Relaxed structures: I4/mmm In(101) on Fm-3m YH2(111)

9 cells of In(101) on 7 of YH2(111), with [1-1-1] along [2-31]; the film is strained by −2.1% and −2.7% in the plane and +4.0% along its normal. The learned potential PET-MAD placed the film on the substrate, for up to three pairs of terminations. DFT then relaxed up to 6 Å on each side of the interface, with the rest of the substrate held and the rest of the film rigid, and the same atoms of each slab alone.

The interface (H56In45Y28), relaxed in r2SCAN+rVV10:
129
Lattice="-1.8355 9.5376 0 -7.342 -6.3584 0 0 0 38.4" pbc="T T F"
H -7.349 -4.236 7.304
H -5.514 -1.057 7.304
H -1.843 -1.057 7.304
H -7.349 2.123 7.304
H -3.678 2.122 7.304
H -5.514 5.302 7.304
H -1.843 5.302 7.304
Y -5.515 -3.184 8.233
Y -7.351 -0.005 8.233
Y -3.68 -0.005 8.233
Y -0.009 -0.005 8.233
Y -5.515 3.175 8.233
Y -1.844 3.175 8.233
Y -3.68 6.354 8.233
H -7.356 -2.123 8.914
H -3.685 -2.123 8.914
H -5.521 1.056 8.914
H -1.85 1.056 8.914
H -7.356 4.236 8.914
H -3.685 4.236 8.914
H -1.85 7.415 8.914
H -5.515 -3.181 10.428
H -7.351 -0.002 10.428
H -3.68 -0.002 10.428
H -0.009 -0.002 10.428
H -5.515 3.178 10.428
H -1.844 3.178 10.428
H -3.68 6.357 10.428
Y -7.351 -2.123 11.201
Y -3.68 -2.123 11.201
Y -5.515 1.057 11.201
Y -1.844 1.057 11.201
Y -7.351 4.236 11.201
Y -3.68 4.236 11.201
Y -1.844 7.415 11.201
H -7.35 -4.24 11.944
H -5.514 -1.061 11.944
H -1.843 -1.061 11.944
H -7.35 2.118 11.944
H -3.679 2.118 11.944
H -5.514 5.297 11.944
H -1.843 5.298 11.944
H -7.346 -2.118 13.467
H -3.688 -2.134 13.467
H -5.508 1.04 13.468
H -1.84 1.049 13.456
H -7.35 4.221 13.454
H -3.68 4.231 13.461
H -1.848 7.409 13.451
Y -7.342 -4.244 14.14
Y -1.855 -1.079 14.149
Y -7.351 2.095 14.143
Y -5.509 -1.081 14.187
Y -3.67 2.101 14.152
Y -5.527 5.283 14.163
Y -1.843 5.298 14.16
H -0.017 -0.012 14.912
H -5.52 -3.191 15.03
H -7.342 -0.021 15.022
H -3.688 -0.014 15.026
H -5.516 3.156 14.969
H -1.843 3.172 14.967
H -3.695 6.34 14.979
H -7.342 -4.245 16.379
H -1.874 -1.099 16.387
H -7.355 2.076 16.382
H -3.663 2.091 16.402
H -5.546 5.279 16.418
H -1.844 5.306 16.416
H -5.504 -1.099 16.479
Y -1.848 9.505 17.125
H -5.512 1.002 17.228
Y -5.507 3.121 17.223
Y -1.829 3.179 17.215
Y -3.724 6.344 17.236
Y -5.545 -3.254 17.341
H -7.336 -2.12 17.317
Y -7.388 0.004 17.305
Y -3.646 -0.007 17.327
H -1.828 1.055 17.266
H -7.347 4.181 17.327
H -3.683 4.217 17.256
H -3.72 -2.134 17.446
H -1.878 7.399 17.428
In -0.515 1.66 19.803
In -3.39 2.503 19.929
In -7.535 2.67 19.892
In -3.173 8.346 19.875
In -5.435 4.768 19.96
In -2.427 5.449 20.04
In -7.082 -1.938 20.147
In -5.514 0.604 20.059
In -4.108 -1.992 20.223
In -1.038 1.419 22.737
In -7.123 3.678 22.723
In -2.199 7.782 22.723
In -4.056 2.418 22.847
In -1.569 4.651 22.839
In -4.617 5.59 22.804
In -5.969 -2.806 22.87
In -3.365 -0.752 22.873
In -6.558 0.545 22.864
In -5.677 -2.584 25.846
In -3.229 -0.464 25.846
In -6.288 0.595 25.846
In -0.782 1.655 25.846
In -3.841 2.715 25.846
In -6.9 3.775 25.846
In -1.394 4.834 25.846
In -4.453 5.894 25.846
In -2.006 8.014 25.846
In -7.525 -2.927 28.608
In -5.078 -0.808 28.608
In -8.137 0.252 28.608
In -2.63 1.312 28.608
In -5.69 2.372 28.608
In -8.749 3.431 28.608
In -3.242 4.491 28.608
In -6.301 5.551 28.608
In -3.854 7.67 28.608
In -6.31 -4.323 31.381
In -3.863 -2.203 31.381
In -6.922 -1.144 31.381
In -1.416 -0.084 31.381
In -4.475 0.976 31.381
In -7.534 2.036 31.381
In -2.028 3.095 31.381
In -5.087 4.155 31.381
In -2.639 6.274 31.381

The strained slab of I4/mmm In(101) alone (In45), relaxed in r2SCAN+rVV10:
45
Lattice="-1.8355 9.5376 0 -7.342 -6.3584 0 0 0 25.6" pbc="T T F"
In -6.843 -4.731 7.147
In -4.393 -2.614 7.144
In -7.459 -1.558 7.15
In -5.013 0.56 7.144
In -8.064 1.63 7.15
In -2.566 2.681 7.144
In -1.948 -0.493 7.153
In -5.616 3.748 7.153
In -3.167 5.868 7.151
In -6.151 -2.747 9.969
In -3.706 -0.627 9.97
In -6.763 0.434 9.97
In -1.258 1.492 9.969
In -4.315 2.552 9.971
In -7.376 3.612 9.973
In -1.867 4.67 9.972
In -4.928 5.731 9.971
In -2.481 7.85 9.974
In -4.948 -4.19 12.796
In -2.501 -2.07 12.796
In -5.56 -1.011 12.796
In -0.053 0.049 12.796
In -3.113 1.109 12.796
In -6.172 2.169 12.796
In -0.665 3.228 12.796
In -3.724 4.288 12.796
In -1.277 6.408 12.796
In -6.797 -4.533 15.559
In -4.349 -2.414 15.559
In -7.408 -1.354 15.559
In -1.902 -0.294 15.559
In -4.961 0.766 15.559
In -8.02 1.825 15.559
In -2.514 2.885 15.559
In -5.573 3.945 15.559
In -3.126 6.064 15.559
In -6.194 -2.75 18.332
In -3.747 -0.63 18.332
In -6.806 0.43 18.332
In -1.299 1.489 18.332
In -4.358 2.549 18.332
In -7.417 3.609 18.332
In -1.911 4.668 18.332
In -4.97 5.728 18.332
In -2.523 7.848 18.332
